Relaxed surfaces of LaBi2O4Cl (P4/mmm)

Miller indices refer to the conventional cell with roughly a = 4.0 Å, c = 9.1 Å. A slab's termination, or an adsorbate's site, needn't be the most stable one. Unless it was free, the lattice is the bulk crystal's, which may come from another functional.

A (001) slab (8 Bi, 4 Cl, 4 La and 16 O atoms), relaxed in r2SCAN:
32
Lattice="5.5908 0 0 0 5.5908 0 0 0 33.954" pbc="T T F"
Cl 0 0 8.17
Bi 2.795 0 9.805
Bi 0 2.795 9.805
O 1.416 1.416 10.879
O 4.175 1.416 10.879
O 1.416 4.175 10.879
O 4.175 4.175 10.879
La 0 0 12.38
La 2.795 2.795 12.421
O 1.392 1.392 13.922
O 4.199 1.392 13.922
O 1.392 4.199 13.922
O 4.199 4.199 13.922
Bi 2.795 0 14.989
Bi 0 2.795 14.989
Cl 0 0 16.989
Cl 2.795 2.795 16.965
Bi 2.795 0 18.965
Bi 0 2.795 18.965
O 1.403 1.403 20.032
O 4.187 1.403 20.032
O 1.403 4.187 20.032
O 4.187 4.187 20.032
La 0 0 21.533
La 2.795 2.795 21.574
O 1.379 1.379 23.075
O 4.211 1.379 23.075
O 1.379 4.211 23.075
O 4.211 4.211 23.075
Bi 2.795 0 24.149
Bi 0 2.795 24.149
Cl 2.795 2.795 25.784

A (001) slab (4 Bi, 2 Cl, 2 La and 8 O atoms), relaxed in r2SCAN with the first 6 atoms held:
16
Lattice="3.9533 0 0 0 3.9533 0 0 0 31.9652" pbc="T T F"
La 0 0 12.399
O 1.977 0 13.92
O 0 1.977 13.92
Bi 1.977 1.977 14.988
Cl 0 0 16.977
Bi 1.977 1.977 18.966
Cl 0 0 8.314
Bi 1.977 1.977 9.8
O 1.977 0 10.948
O 0 1.977 10.948
O 1.977 0 20.077
O 0 1.977 20.077
La 0 0 21.517
O 1.977 0 23.132
O 0 1.977 23.132
Bi 1.977 1.977 24.109
